Relaxed surfaces of Ba4HfTi3O12 (I4mm)

Miller indices refer to the conventional cell with roughly a = 8.1 Å, c = 8.3 Å. A slab's termination, or an adsorbate's site, needn't be the most stable one. Unless it was free, the lattice is the bulk crystal's, which may come from another functional.

A (100) slab (8 Ba, 2 Hf, 24 O and 6 Ti atoms), relaxed in RPBE with the first 8 atoms held:
40
Lattice="8.1411 0 0 0 8.5506 0 0 0 23.919" pbc="T T F"
O 0 6.482 11.948
O 4.071 6.543 11.894
Ba 2.011 8.504 11.935
Ba 6.13 8.504 11.935
O 4.071 2.207 11.971
O 0 2.268 12.025
Ba 2.06 4.228 11.984
Ba 6.081 4.228 11.984
O 0 6.581 7.966
O 4.071 6.582 8.019
Ba 2.06 8.205 8.069
Ba 6.082 8.205 8.069
O 0 0.25 9.703
O 4.071 0.392 9.703
Ti 4.071 6.071 9.739
Ti 0 6.155 9.693
O 2.091 2.249 9.793
O 6.05 2.249 9.793
O 0 4.344 9.911
O 4.071 4.28 9.966
O 2.033 6.493 9.963
O 6.108 6.493 9.963
Hf 0 2.242 10.064
Ti 4.071 2.18 10.145
Ti 0 6.455 13.774
Hf 4.071 6.518 13.855
O 0 0.005 13.953
O 4.071 0.068 14.008
O 2.038 2.217 13.956
O 6.103 2.217 13.956
O 1.979 6.525 14.126
O 6.162 6.525 14.126
Ti 0 1.796 14.18
Ti 4.071 1.88 14.226
O 4.071 4.525 14.216
O 0 4.667 14.216
Ba 2.011 3.93 15.85
Ba 6.13 3.93 15.85
O 0 2.306 15.9
O 4.071 2.306 15.953

A (100) slab with H added as an adsorbate (8 Ba, 1 H, 2 Hf, 24 O and 6 Ti atoms, net moment 0.5 μB), relaxed in RPBE with the first 24 atoms held:
41
Lattice="8.1411 0 0 0 8.5506 0 0 0 23.919" pbc="T T F"
O 0 6.581 6.716
O 4.071 6.582 6.769
Ba 2.06 8.205 6.819
Ba 6.082 8.205 6.819
Ti 0 6.155 8.443
O 0 0.25 8.453
O 4.071 0.392 8.453
O 2.091 2.249 8.543
O 6.05 2.249 8.543
Ti 4.071 6.071 8.489
O 0 4.344 8.661
O 4.071 4.28 8.716
O 2.033 6.493 8.713
O 6.108 6.493 8.713
Hf 0 2.242 8.814
Ti 4.071 2.18 8.895
O 4.071 6.543 10.644
O 4.071 2.207 10.721
Ba 2.06 4.228 10.734
Ba 6.081 4.228 10.734
O 0 6.482 10.698
Ba 2.011 8.504 10.685
Ba 6.13 8.504 10.685
O 0 2.268 10.775
Ti 0.002 6.474 12.52
Hf 4.071 6.534 12.614
O 0.033 0.011 12.699
O 4.077 0.088 12.718
O 2.001 2.233 12.713
O 6.028 2.248 12.704
Ti 4.167 1.946 12.799
Ti 0.126 1.813 12.927
O 1.99 6.512 12.876
O 6.166 6.526 12.873
O 4.075 4.501 13.026
O 0.004 4.682 12.974
O 8.137 2.344 14.632
Ba 1.996 4.021 14.624
Ba 6.178 4.029 14.621
O 4.075 2.274 14.863
H 4.088 1.429 15.343

A (100) slab with H added as an adsorbate (8 Ba, 1 H, 2 Hf, 24 O and 6 Ti atoms, net moment 0.7 μB), relaxed in RPBE with the first 24 atoms held:
41
Lattice="8.1411 0 0 0 8.5506 0 0 0 23.919" pbc="T T F"
O 0 6.581 6.716
O 4.071 6.582 6.769
Ba 2.06 8.205 6.819
Ba 6.082 8.205 6.819
Ti 0 6.155 8.443
O 0 0.25 8.453
O 4.071 0.392 8.453
O 2.091 2.249 8.543
O 6.05 2.249 8.543
Ti 4.071 6.071 8.489
O 0 4.344 8.661
O 4.071 4.28 8.716
O 2.033 6.493 8.713
O 6.108 6.493 8.713
Hf 0 2.242 8.814
Ti 4.071 2.18 8.895
O 4.071 6.543 10.644
O 4.071 2.207 10.721
Ba 2.06 4.228 10.734
Ba 6.081 4.228 10.734
O 0 6.482 10.698
Ba 2.011 8.504 10.685
Ba 6.13 8.504 10.685
O 0 2.268 10.775
Ti 8.119 6.324 12.504
Hf 4.073 6.535 12.615
O 2.121 2.283 12.747
O 4.032 0.053 12.791
O 6.055 2.233 12.75
O 8.105 4.486 12.805
O 6.201 6.541 12.837
O 0.155 0.036 12.874
O 1.941 6.475 12.926
Ti 4.05 1.894 13.028
Ti 8.099 2.156 12.95
O 4.105 4.582 13.061
H 0.958 8.49 13.42
O 0.006 2.483 14.709
Ba 2.076 3.988 14.695
O 4.061 2.318 14.771
Ba 6.044 3.929 14.753

A (100) slab (8 Ba, 2 Hf, 24 O and 6 Ti atoms), relaxed in RPBE with the first 24 atoms held:
40
Lattice="8.1411 0 0 0 8.5506 0 0 0 23.919" pbc="T T F"
O 0 6.581 6.716
O 4.071 6.582 6.769
Ba 2.06 8.205 6.819
Ba 6.082 8.205 6.819
Ti 0 6.155 8.443
O 0 0.25 8.453
O 4.071 0.392 8.453
O 2.091 2.249 8.543
O 6.05 2.249 8.543
Ti 4.071 6.071 8.489
O 0 4.344 8.661
O 4.071 4.28 8.716
O 2.033 6.493 8.713
O 6.108 6.493 8.713
Hf 0 2.242 8.814
Ti 4.071 2.18 8.895
O 4.071 6.543 10.644
O 4.071 2.207 10.721
Ba 2.06 4.228 10.734
Ba 6.081 4.228 10.734
O 0 6.482 10.698
Ba 2.011 8.504 10.685
Ba 6.13 8.504 10.685
O 0 2.268 10.775
Ti 0.004 6.458 12.524
Hf 4.072 6.519 12.605
O 0.024 0.002 12.7
O 1.997 2.211 12.709
O 6.065 2.225 12.706
O 4.097 0.067 12.754
Ti 0.095 1.795 12.934
O 1.99 6.526 12.877
O 6.171 6.52 12.881
Ti 4.166 1.881 12.978
O 4.074 4.522 12.959
O 0.014 4.668 12.965
Ba 2.034 3.928 14.606
Ba 6.153 3.945 14.601
O 0.008 2.313 14.653
O 4.091 2.314 14.705
